Relaxed structures from a DFT study of interstitial N at the coincidence interface of RuAl(110) with Ti(0001)

They can include metastable forms and reference structures, such as a clean host or a free molecule. Learned potentials proposed many of the starting structures, and made any amorphous part.

A slab (Al60NRu60Ti72, net moment 20.4 μB), relaxed in r2SCAN with the first 38 atoms held:
193
Lattice="8.9482 4.2182 0 -2.9827 12.6547 0 0 0 32.91" pbc="T T F"
Ti -0.05 1.439 13.501
Ti 7.728 8.187 13.545
Ti 4.975 8.47 13.54
Ti 6.72 10.925 13.5
Ti 3.974 11.203 13.536
Ti 5.659 13.474 13.548
Ti 2.778 13.701 13.467
Ti -0.127 13.909 13.457
Ti 6.041 5.853 13.583
Ti 3.259 6.085 13.623
Ti 0.498 6.358 13.594
Ti 2.273 8.807 13.621
Ti -0.477 9.043 13.622
Ti 1.592 3.727 13.684
Ti 1.17 11.446 13.688
Ti -1.696 11.624 13.747
Ti 4.458 3.516 13.753
Ti 4.365 16.001 13.763
Ru 5.856 7.551 15.637
Ru 5.816 11.782 15.647
Ru -0.094 3.385 15.675
Ru -0.136 7.584 15.672
Ru 2.866 7.565 15.673
Ru 2.815 11.728 15.696
Ru 5.859 3.344 15.783
Ru 2.894 3.369 15.753
Ru -0.166 11.747 15.761
Ru 5.826 15.987 15.783
Al 1.38 1.241 15.922
Al 1.354 13.876 15.913
Al 4.407 5.44 16.011
Al 7.379 5.45 15.969
Al 1.424 5.458 16.01
Al -1.681 9.682 16.003
Al 1.304 9.677 16.021
Al 4.324 9.673 15.977
Al 7.343 9.678 15.965
Al 4.301 13.88 15.953
N 1.025 11.339 5.64
Ti 0.871 9.615 6.387
Ti 2.594 12.097 6.358
Ti -0.383 12.348 6.386
Ti 1.493 2.252 6.495
Ti 0.369 4.76 6.546
Ti 7.62 6.669 6.504
Ti 4.832 6.887 6.535
Ti 2.029 7.09 6.54
Ti -0.8 7.322 6.535
Ti 6.483 9.22 6.542
Ti 5.367 11.827 6.498
Ti 4.215 14.424 6.524
Ti 5.991 4.305 6.569
Ti 3.194 4.553 6.577
Ti 3.716 9.434 6.597
Ti -1.954 9.926 6.561
Ti 1.36 14.688 6.595
Ti 5.785 16.735 6.563
Ti 0.073 1.488 8.746
Ti 3.873 11.101 8.736
Ti 2.744 13.639 8.729
Ti -0.112 13.876 8.738
Ti 1.756 3.806 8.808
Ti 6.213 5.919 8.773
Ti 3.389 6.176 8.8
Ti 0.573 6.378 8.787
Ti 7.879 8.263 8.783
Ti 5.069 8.478 8.816
Ti 2.208 8.736 8.791
Ti -0.557 8.973 8.762
Ti 6.687 10.843 8.759
Ti 1.067 11.314 8.845
Ti -1.735 11.554 8.786
Ti 5.557 13.429 8.764
Ti 4.37 15.993 8.831
Ti 4.557 3.613 8.855
Ti 1.464 2.201 11.222
Ti 7.576 6.627 11.226
Ti 4.793 6.862 11.249
Ti -0.792 7.395 11.22
Ti 6.483 9.268 11.247
Ti 3.671 9.514 11.235
Ti 0.883 9.742 11.231
Ti -1.909 9.952 11.249
Ti 5.323 11.848 11.191
Ti 2.493 12.051 11.2
Ti -0.302 12.256 11.24
Ti 4.208 14.399 11.234
Ti 1.347 14.627 11.22
Ti 5.979 4.262 11.33
Ti 3.148 4.512 11.331
Ti 0.349 4.777 11.289
Ti 2.006 7.144 11.267
Ti 5.827 16.686 11.296
Al 7.342 7.563 17.947
Ru -0.113 1.238 17.972
Al 1.373 3.343 17.967
Al 4.355 3.336 17.99
Ru -0.125 5.447 17.989
Ru 2.873 5.449 18.011
Ru 5.862 5.454 17.998
Al -1.633 7.553 17.954
Al 1.362 7.557 17.96
Al 4.356 7.56 17.951
Ru -0.149 9.662 18.012
Ru 2.851 9.664 18
Ru 5.839 9.665 17.98
Al -1.627 11.775 17.993
Al 1.355 11.771 17.972
Al 4.332 11.769 17.951
Ru -0.127 13.884 17.956
Ru 2.84 13.874 17.965
Ru 5.813 13.875 17.991
Al 4.347 15.992 17.998
Al 1.37 1.228 20.094
Ru -0.124 3.339 20.08
Ru 2.856 3.337 20.089
Ru 5.838 3.336 20.093
Al 1.364 5.449 20.11
Al 4.358 5.449 20.115
Al 7.341 5.448 20.106
Ru -0.133 7.554 20.078
Ru 2.858 7.555 20.077
Ru 5.844 7.558 20.075
Al -1.633 9.661 20.114
Al 1.36 9.661 20.114
Al 4.348 9.662 20.108
Al 7.329 9.666 20.105
Ru -0.129 11.772 20.091
Ru 2.851 11.771 20.084
Ru 5.83 11.771 20.078
Al 1.359 13.882 20.093
Al 4.334 13.88 20.103
Ru 5.837 15.992 20.093
Ru -0.124 1.229 22.212
Al 1.363 3.338 22.194
Al 4.346 3.338 22.197
Ru -0.128 5.447 22.215
Ru 2.856 5.448 22.216
Ru 5.842 5.448 22.215
Al -1.623 7.556 22.189
Al 1.363 7.556 22.188
Al 4.35 7.556 22.188
Al 7.331 7.556 22.19
Ru -0.13 9.663 22.217
Ru 2.855 9.663 22.217
Ru 5.838 9.665 22.215
Al -1.62 11.773 22.197
Al 1.364 11.773 22.195
Al 4.345 11.773 22.192
Ru -0.128 13.883 22.21
Ru 2.851 13.882 22.212
Ru 5.833 13.881 22.215
Al 4.346 15.992 22.199
Al 1.364 1.229 24.311
Ru -0.127 3.339 24.297
Ru 2.855 3.339 24.298
Ru 5.838 3.338 24.299
Al 1.364 5.448 24.315
Al 4.348 5.448 24.314
Al 7.331 5.447 24.313
Ru -0.129 7.555 24.293
Ru 2.856 7.556 24.293
Ru 5.839 7.557 24.295
Al -1.622 9.664 24.315
Al 1.362 9.664 24.315
Al 4.347 9.664 24.315
Al 7.329 9.665 24.315
Ru -0.129 11.773 24.298
Ru 2.853 11.773 24.297
Ru 5.836 11.773 24.296
Al 1.363 13.883 24.312
Al 4.344 13.882 24.313
Ru 5.837 15.992 24.299
Ru -0.126 1.229 26.408
Al 1.364 3.338 26.384
Al 4.346 3.338 26.385
Ru -0.128 5.447 26.409
Ru 2.856 5.447 26.409
Ru 5.839 5.447 26.409
Al -1.62 7.555 26.381
Al 1.363 7.555 26.38
Al 4.347 7.555 26.38
Al 7.33 7.556 26.383
Ru -0.129 9.663 26.409
Ru 2.855 9.663 26.409
Ru 5.838 9.664 26.41
Al -1.62 11.772 26.386
Al 1.363 11.772 26.385
Al 4.345 11.772 26.383
Ru -0.128 13.882 26.407
Ru 2.853 13.881 26.408
Ru 5.835 13.882 26.409
Al 4.346 15.991 26.386

A slab (Al60NRu60Ti72, net moment 19.8 μB), relaxed in r2SCAN with the first 38 atoms held:
193
Lattice="8.9482 4.2182 0 -2.9827 12.6547 0 0 0 32.91" pbc="T T F"
Ti -0.05 1.439 13.501
Ti 7.728 8.187 13.545
Ti 4.975 8.47 13.54
Ti 6.72 10.925 13.5
Ti 3.974 11.203 13.536
Ti 5.659 13.474 13.548
Ti 2.778 13.701 13.467
Ti -0.127 13.909 13.457
Ti 6.041 5.853 13.583
Ti 3.259 6.085 13.623
Ti 0.498 6.358 13.594
Ti 2.273 8.807 13.621
Ti -0.477 9.043 13.622
Ti 1.592 3.727 13.684
Ti 1.17 11.446 13.688
Ti -1.696 11.624 13.747
Ti 4.458 3.516 13.753
Ti 4.365 16.001 13.763
Ru 5.856 7.551 15.637
Ru 5.816 11.782 15.647
Ru -0.094 3.385 15.675
Ru -0.136 7.584 15.672
Ru 2.866 7.565 15.673
Ru 2.815 11.728 15.696
Ru 5.859 3.344 15.783
Ru 2.894 3.369 15.753
Ru -0.166 11.747 15.761
Ru 5.826 15.987 15.783
Al 1.38 1.241 15.922
Al 1.354 13.876 15.913
Al 4.407 5.44 16.011
Al 7.379 5.45 15.969
Al 1.424 5.458 16.01
Al -1.681 9.682 16.003
Al 1.304 9.677 16.021
Al 4.324 9.673 15.977
Al 7.343 9.678 15.965
Al 4.301 13.88 15.953
Ti 1.518 2.206 6.512
Ti 0.368 4.772 6.549
Ti 7.647 6.644 6.51
Ti 4.831 6.874 6.528
Ti 2.025 7.12 6.533
Ti -0.784 7.36 6.513
Ti 6.496 9.216 6.525
Ti 3.684 9.448 6.522
Ti 0.883 9.695 6.535
Ti -1.927 9.935 6.52
Ti 5.34 11.813 6.498
Ti 2.512 12.045 6.508
Ti -0.305 12.271 6.539
Ti 4.191 14.394 6.513
Ti 1.358 14.632 6.52
Ti 6.001 4.288 6.554
Ti 3.185 4.535 6.559
Ti 5.832 16.709 6.556
Ti 6.711 10.839 8.74
Ti 3.89 11.072 8.737
Ti 5.566 13.428 8.743
Ti 2.747 13.659 8.738
Ti -0.084 13.89 8.75
Ti 0.079 1.466 8.752
Ti 4.553 3.58 8.813
Ti 1.741 3.799 8.801
Ti 6.206 5.913 8.765
Ti 3.382 6.15 8.786
Ti 0.573 6.386 8.776
Ti 7.869 8.246 8.778
Ti 5.054 8.487 8.78
Ti 2.241 8.725 8.794
Ti -0.571 8.966 8.777
Ti 1.075 11.308 8.779
Ti -1.744 11.534 8.806
Ti 4.382 15.995 8.816
Ti 1.462 2.197 11.225
Ti 7.58 6.619 11.223
Ti 4.795 6.868 11.241
Ti -0.786 7.39 11.222
Ti 6.479 9.262 11.239
Ti 3.679 9.509 11.231
Ti 5.328 11.847 11.189
Ti 2.503 12.052 11.225
Ti 4.213 14.396 11.23
Ti 1.353 14.632 11.216
Ti 5.975 4.259 11.319
Ti 3.153 4.504 11.321
Ti 0.348 4.776 11.286
Ti 2.006 7.138 11.266
Ti 0.889 9.741 11.262
Ti -1.913 9.945 11.252
Ti -0.302 12.251 11.271
Ti 5.829 16.684 11.3
Al 4.357 7.562 17.95
Al 7.342 7.564 17.948
Ru -0.112 1.24 17.972
Al 1.375 3.344 17.97
Al 4.355 3.338 17.993
Ru -0.125 5.448 17.988
Ru 2.874 5.45 18.009
Ru 5.861 5.455 17.997
Al -1.633 7.555 17.953
Al 1.363 7.558 17.959
Ru -0.149 9.663 18.013
Ru 2.851 9.666 18
Ru 5.838 9.666 17.979
Al -1.628 11.777 17.993
Al 1.355 11.772 17.971
Al 4.332 11.771 17.952
Ru -0.125 13.886 17.956
Ru 2.839 13.874 17.967
Ru 5.812 13.876 17.992
Al 4.344 15.993 18
Al 1.377 1.231 20.091
Ru -0.123 3.34 20.083
Ru 2.859 3.338 20.095
Ru 5.836 3.336 20.099
Al 4.358 5.449 20.114
Al 1.367 5.45 20.107
Al 7.339 5.451 20.103
Ru -0.131 7.557 20.075
Ru 2.86 7.558 20.076
Ru 5.842 7.56 20.073
Al -1.634 9.664 20.113
Al 1.365 9.664 20.116
Al 4.348 9.666 20.11
Al 7.323 9.667 20.101
Ru -0.128 11.776 20.088
Ru 2.85 11.775 20.084
Ru 5.831 11.773 20.076
Al 1.359 13.884 20.098
Al 4.329 13.882 20.105
Ru 5.834 15.994 20.094
Ru -0.115 1.233 22.198
Al 1.371 3.344 22.205
Al 4.345 3.341 22.224
Ru 5.841 5.448 22.21
Ru -0.135 5.452 22.2
Ru 2.857 5.45 22.211
Al -1.622 7.56 22.182
Al 1.371 7.56 22.189
Al 4.351 7.555 22.193
Al 7.323 7.558 22.191
Ru -0.129 9.666 22.212
Ru 2.859 9.667 22.22
Ru 5.838 9.668 22.219
Al -1.617 11.775 22.188
Al 1.364 11.776 22.192
Al 4.343 11.777 22.186
Ru -0.127 13.889 22.222
Ru 2.847 13.888 22.222
Ru 5.83 13.886 22.212
Al 4.336 15.995 22.207
Al 1.356 1.236 24.317
Ru -0.132 3.34 24.286
Ru 2.854 3.36 24.348
Ru 5.836 3.356 24.35
Al 1.329 5.445 24.274
Al 4.349 5.446 24.284
Al 7.364 5.441 24.272
Ru 2.86 7.537 24.32
Ru 5.84 7.535 24.32
Ru -0.127 7.562 24.282
Al -1.62 9.662 24.306
Al 1.367 9.661 24.311
Al 4.353 9.671 24.33
Al 7.335 9.662 24.32
Ru -0.135 11.772 24.286
Ru 2.853 11.773 24.289
Ru 5.841 11.775 24.281
Al 1.356 13.884 24.334
Al 4.342 13.886 24.31
Ru 5.841 15.987 24.284
Ru -0.176 1.21 26.405
Al 4.341 3.154 26.446
Al 1.319 3.309 26.381
Ru -0.081 5.454 26.407
Al -1.585 7.566 26.377
Al 1.359 7.586 26.394
Al 7.351 7.578 26.403
Al 4.351 7.694 26.355
Ru -0.128 9.677 26.399
Ru 2.829 9.703 26.414
Ru 5.889 9.693 26.417
Al -1.658 11.743 26.387
Al 4.373 11.738 26.383
Al 1.34 11.786 26.383
Ru -0.19 13.832 26.417
Ru 2.891 13.823 26.415
Ru 5.837 13.852 26.399
Al 4.375 15.952 26.381
Ru 2.91 5.459 26.462
Ru 5.787 5.458 26.465
N 4.348 4.876 27.466

A slab (Al60NRu60Ti72, net moment 19.7 μB), relaxed in r2SCAN with the first 38 atoms held:
193
Lattice="8.9482 4.2182 0 -2.9827 12.6547 0 0 0 32.91" pbc="T T F"
Ti -0.05 1.439 13.501
Ti 7.728 8.187 13.545
Ti 4.975 8.47 13.54
Ti 6.72 10.925 13.5
Ti 3.974 11.203 13.536
Ti 5.659 13.474 13.548
Ti 2.778 13.701 13.467
Ti -0.127 13.909 13.457
Ti 6.041 5.853 13.583
Ti 3.259 6.085 13.623
Ti 0.498 6.358 13.594
Ti 2.273 8.807 13.621
Ti -0.477 9.043 13.622
Ti 1.592 3.727 13.684
Ti 1.17 11.446 13.688
Ti -1.696 11.624 13.747
Ti 4.458 3.516 13.753
Ti 4.365 16.001 13.763
Ru 5.856 7.551 15.637
Ru 5.816 11.782 15.647
Ru -0.094 3.385 15.675
Ru -0.136 7.584 15.672
Ru 2.866 7.565 15.673
Ru 2.815 11.728 15.696
Ru 5.859 3.344 15.783
Ru 2.894 3.369 15.753
Ru -0.166 11.747 15.761
Ru 5.826 15.987 15.783
Al 1.38 1.241 15.922
Al 1.354 13.876 15.913
Al 4.407 5.44 16.011
Al 7.379 5.45 15.969
Al 1.424 5.458 16.01
Al -1.681 9.682 16.003
Al 1.304 9.677 16.021
Al 4.324 9.673 15.977
Al 7.343 9.678 15.965
Al 4.301 13.88 15.953
N 4.666 5.239 5.408
Ti 4.832 6.878 6.33
Ti 6.005 4.298 6.361
Ti 3.189 4.551 6.375
Ti 1.538 2.196 6.532
Ti -0.804 7.368 6.529
Ti 0.873 9.711 6.535
Ti -1.936 9.946 6.521
Ti 5.335 11.822 6.511
Ti 2.516 12.037 6.523
Ti 4.181 14.382 6.531
Ti 0.362 4.806 6.572
Ti 7.7 6.678 6.572
Ti 1.976 7.161 6.592
Ti 6.508 9.219 6.565
Ti 3.664 9.455 6.553
Ti -0.313 12.265 6.556
Ti 1.356 14.583 6.577
Ti 5.845 16.735 6.585
Ti 6.193 5.916 8.713
Ti 3.386 6.157 8.73
Ti 0.09 1.478 8.791
Ti 4.555 3.603 8.762
Ti 1.761 3.816 8.766
Ti 0.554 6.394 8.814
Ti 7.88 8.263 8.822
Ti 5.044 8.46 8.759
Ti 2.224 8.75 8.832
Ti -0.572 8.977 8.776
Ti 6.697 10.849 8.762
Ti 3.898 11.077 8.753
Ti 1.077 11.318 8.789
Ti -1.751 11.53 8.822
Ti 5.572 13.442 8.753
Ti 2.755 13.649 8.77
Ti -0.098 13.882 8.785
Ti 4.359 16.014 8.788
Ti 1.458 2.209 11.234
Ti 7.562 6.615 11.233
Ti 4.795 6.863 11.201
Ti -0.787 7.392 11.225
Ti 6.473 9.266 11.247
Ti 3.684 9.512 11.242
Ti 5.321 11.859 11.197
Ti 2.5 12.051 11.229
Ti 4.217 14.41 11.238
Ti 1.353 14.644 11.221
Ti 5.972 4.269 11.281
Ti 3.153 4.512 11.286
Ti 0.348 4.773 11.295
Ti 2.012 7.135 11.274
Ti 0.885 9.742 11.267
Ti -1.909 9.944 11.261
Ti -0.304 12.258 11.276
Ti 5.827 16.684 11.305
Al 7.341 7.563 17.947
Ru -0.113 1.239 17.972
Al 1.373 3.343 17.967
Al 4.355 3.336 17.99
Ru -0.125 5.447 17.989
Ru 2.873 5.449 18.011
Ru 5.861 5.454 17.998
Al -1.633 7.554 17.954
Al 1.362 7.557 17.961
Al 4.356 7.561 17.951
Ru -0.149 9.662 18.012
Ru 2.851 9.664 18
Ru 5.838 9.665 17.98
Al -1.627 11.776 17.993
Al 1.355 11.771 17.971
Al 4.332 11.769 17.951
Ru -0.127 13.884 17.956
Ru 2.84 13.874 17.966
Ru 5.813 13.875 17.991
Al 4.347 15.992 17.998
Al 1.37 1.229 20.094
Ru -0.125 3.339 20.08
Ru 2.856 3.337 20.089
Ru 5.838 3.336 20.093
Al 1.364 5.449 20.111
Al 4.358 5.449 20.115
Al 7.341 5.448 20.106
Ru -0.133 7.554 20.078
Ru 2.858 7.556 20.077
Ru 5.844 7.558 20.075
Al -1.633 9.661 20.114
Al 1.36 9.661 20.114
Al 4.348 9.662 20.108
Al 7.329 9.666 20.105
Ru -0.129 11.772 20.091
Ru 2.851 11.771 20.084
Ru 5.83 11.771 20.078
Al 1.359 13.882 20.092
Al 4.334 13.881 20.103
Ru 5.837 15.992 20.093
Ru -0.124 1.23 22.212
Al 1.363 3.338 22.193
Al 4.346 3.338 22.197
Ru -0.128 5.448 22.215
Ru 2.856 5.448 22.216
Ru 5.841 5.449 22.215
Al -1.623 7.556 22.189
Al 1.363 7.556 22.188
Al 4.35 7.556 22.188
Al 7.33 7.556 22.19
Ru -0.13 9.663 22.217
Ru 2.855 9.664 22.217
Ru 5.838 9.665 22.215
Al -1.62 11.773 22.197
Al 1.363 11.773 22.195
Al 4.345 11.773 22.192
Ru -0.128 13.883 22.21
Ru 2.851 13.882 22.212
Ru 5.833 13.881 22.215
Al 4.346 15.992 22.199
Al 1.364 1.229 24.312
Ru -0.127 3.339 24.297
Ru 2.855 3.339 24.298
Ru 5.837 3.338 24.299
Al 1.364 5.448 24.315
Al 4.348 5.448 24.314
Al 7.331 5.448 24.313
Ru -0.129 7.555 24.293
Ru 2.855 7.556 24.293
Ru 5.839 7.557 24.295
Al -1.622 9.664 24.315
Al 1.362 9.664 24.316
Al 4.346 9.664 24.316
Al 7.329 9.665 24.315
Ru -0.129 11.774 24.298
Ru 2.853 11.773 24.297
Ru 5.836 11.773 24.296
Al 1.363 13.883 24.312
Al 4.343 13.883 24.313
Ru 5.837 15.992 24.299
Ru -0.127 1.229 26.408
Al 1.364 3.338 26.384
Al 4.346 3.338 26.385
Ru -0.128 5.447 26.409
Ru 2.856 5.447 26.409
Ru 5.839 5.447 26.409
Al -1.62 7.556 26.381
Al 1.363 7.556 26.38
Al 4.347 7.556 26.38
Al 7.33 7.556 26.383
Ru -0.129 9.663 26.409
Ru 2.855 9.663 26.409
Ru 5.838 9.664 26.41
Al -1.62 11.772 26.386
Al 1.362 11.772 26.384
Al 4.345 11.773 26.383
Ru -0.128 13.883 26.407
Ru 2.853 13.882 26.408
Ru 5.835 13.882 26.409
Al 4.346 15.992 26.386

A slab (Al60Ru60Ti72, net moment 22.4 μB), relaxed in r2SCAN with the first 38 atoms held:
192
Lattice="8.9482 4.2182 0 -2.9827 12.6547 0 0 0 32.91" pbc="T T F"
Ti -0.05 1.439 13.501
Ti 7.728 8.187 13.545
Ti 4.975 8.47 13.54
Ti 6.72 10.925 13.5
Ti 3.974 11.203 13.536
Ti 5.659 13.474 13.548
Ti 2.778 13.701 13.467
Ti -0.127 13.909 13.457
Ti 6.041 5.853 13.583
Ti 3.259 6.085 13.623
Ti 0.498 6.358 13.594
Ti 2.273 8.807 13.621
Ti -0.477 9.043 13.622
Ti 1.592 3.727 13.684
Ti 1.17 11.446 13.688
Ti -1.696 11.624 13.747
Ti 4.458 3.516 13.753
Ti 4.365 16.001 13.763
Ru 5.856 7.551 15.637
Ru 5.816 11.782 15.647
Ru -0.094 3.385 15.675
Ru -0.136 7.584 15.672
Ru 2.866 7.565 15.673
Ru 2.815 11.728 15.696
Ru 5.859 3.344 15.783
Ru 2.894 3.369 15.753
Ru -0.166 11.747 15.761
Ru 5.826 15.987 15.783
Al 1.38 1.241 15.922
Al 1.354 13.876 15.913
Al 4.407 5.44 16.011
Al 7.379 5.45 15.969
Al 1.424 5.458 16.01
Al -1.681 9.682 16.003
Al 1.304 9.677 16.021
Al 4.324 9.673 15.977
Al 7.343 9.678 15.965
Al 4.301 13.88 15.953
Ti 1.522 2.209 6.512
Ti 0.372 4.776 6.549
Ti 7.651 6.647 6.512
Ti 4.836 6.875 6.528
Ti 2.029 7.123 6.536
Ti -0.779 7.364 6.515
Ti 6.499 9.219 6.526
Ti 3.687 9.449 6.525
Ti 0.889 9.699 6.535
Ti -1.922 9.939 6.521
Ti 5.344 11.816 6.496
Ti 2.516 12.047 6.507
Ti -0.3 12.274 6.541
Ti 4.195 14.396 6.512
Ti 1.362 14.635 6.52
Ti 6.005 4.291 6.557
Ti 3.189 4.538 6.559
Ti 5.837 16.713 6.556
Ti 6.712 10.841 8.74
Ti 3.894 11.075 8.736
Ti 5.57 13.43 8.743
Ti 2.75 13.661 8.736
Ti 0.083 1.469 8.752
Ti 4.556 3.582 8.815
Ti 1.743 3.803 8.801
Ti 6.209 5.916 8.767
Ti 3.385 6.153 8.787
Ti 0.576 6.387 8.777
Ti 7.872 8.249 8.778
Ti 5.056 8.488 8.78
Ti 2.241 8.727 8.797
Ti -0.568 8.969 8.777
Ti 1.079 11.31 8.78
Ti -1.741 11.537 8.808
Ti -0.08 13.893 8.751
Ti 4.385 15.996 8.814
Ti 1.465 2.199 11.224
Ti 7.581 6.623 11.223
Ti 4.796 6.87 11.241
Ti -0.786 7.392 11.222
Ti 6.48 9.263 11.239
Ti 3.68 9.511 11.232
Ti 5.328 11.848 11.189
Ti 2.504 12.053 11.223
Ti 4.214 14.398 11.229
Ti 1.354 14.632 11.218
Ti 5.977 4.261 11.32
Ti 3.154 4.506 11.321
Ti 0.349 4.778 11.286
Ti 2.006 7.139 11.267
Ti 0.889 9.743 11.262
Ti -1.912 9.946 11.252
Ti -0.301 12.253 11.272
Ti 5.83 16.686 11.3
Al 7.342 7.563 17.947
Ru -0.113 1.239 17.972
Al 1.373 3.343 17.967
Al 4.355 3.337 17.991
Ru -0.125 5.448 17.989
Ru 2.873 5.45 18.011
Ru 5.862 5.454 17.998
Al -1.633 7.554 17.954
Al 1.362 7.557 17.96
Al 4.356 7.561 17.951
Ru -0.149 9.663 18.013
Ru 2.851 9.665 18
Ru 5.838 9.666 17.98
Al -1.627 11.776 17.993
Al 1.355 11.772 17.971
Al 4.332 11.77 17.951
Ru -0.127 13.885 17.956
Ru 2.84 13.874 17.966
Ru 5.813 13.876 17.991
Al 4.347 15.992 17.998
Al 1.37 1.229 20.094
Ru -0.124 3.339 20.08
Ru 2.856 3.338 20.089
Ru 5.838 3.336 20.094
Al 1.364 5.449 20.11
Al 4.358 5.449 20.115
Al 7.341 5.449 20.106
Ru -0.133 7.555 20.077
Ru 2.858 7.556 20.077
Ru 5.844 7.559 20.075
Al -1.633 9.662 20.114
Al 1.36 9.662 20.114
Al 4.348 9.663 20.108
Al 7.329 9.667 20.105
Ru -0.129 11.773 20.091
Ru 2.851 11.772 20.084
Ru 5.83 11.772 20.078
Al 1.359 13.882 20.092
Al 4.334 13.881 20.103
Ru 5.837 15.992 20.093
Ru -0.124 1.231 22.212
Al 1.363 3.339 22.193
Al 4.346 3.339 22.197
Ru -0.128 5.449 22.215
Ru 2.856 5.449 22.216
Ru 5.841 5.449 22.215
Al -1.623 7.557 22.189
Al 1.363 7.557 22.188
Al 4.35 7.557 22.188
Al 7.33 7.557 22.19
Ru -0.13 9.664 22.217
Ru 2.855 9.665 22.217
Ru 5.838 9.666 22.215
Al -1.62 11.774 22.197
Al 1.363 11.774 22.195
Al 4.345 11.774 22.192
Ru -0.128 13.884 22.21
Ru 2.851 13.883 22.212
Ru 5.833 13.882 22.215
Al 4.346 15.993 22.199
Al 1.364 1.23 24.312
Ru -0.127 3.34 24.297
Ru 2.855 3.34 24.298
Ru 5.837 3.339 24.299
Al 1.364 5.449 24.315
Al 4.348 5.449 24.314
Al 7.331 5.449 24.313
Ru -0.129 7.556 24.293
Ru 2.855 7.557 24.293
Ru 5.839 7.558 24.295
Al -1.622 9.665 24.314
Al 1.362 9.665 24.315
Al 4.346 9.665 24.315
Al 7.329 9.666 24.315
Ru -0.129 11.775 24.298
Ru 2.853 11.774 24.297
Ru 5.836 11.774 24.296
Al 1.363 13.884 24.312
Al 4.343 13.884 24.313
Ru 5.837 15.994 24.299
Ru -0.127 1.23 26.408
Al 1.364 3.339 26.384
Al 4.346 3.339 26.385
Ru -0.128 5.448 26.409
Ru 2.855 5.449 26.409
Ru 5.839 5.448 26.409
Al -1.62 7.557 26.381
Al 1.363 7.557 26.38
Al 4.347 7.557 26.38
Al 7.33 7.557 26.383
Ru -0.129 9.665 26.409
Ru 2.855 9.664 26.409
Ru 5.838 9.665 26.41
Al -1.62 11.774 26.386
Al 1.363 11.773 26.384
Al 4.345 11.774 26.383
Ru -0.128 13.884 26.407
Ru 2.853 13.883 26.408
Ru 5.835 13.883 26.409
Al 4.346 15.993 26.386
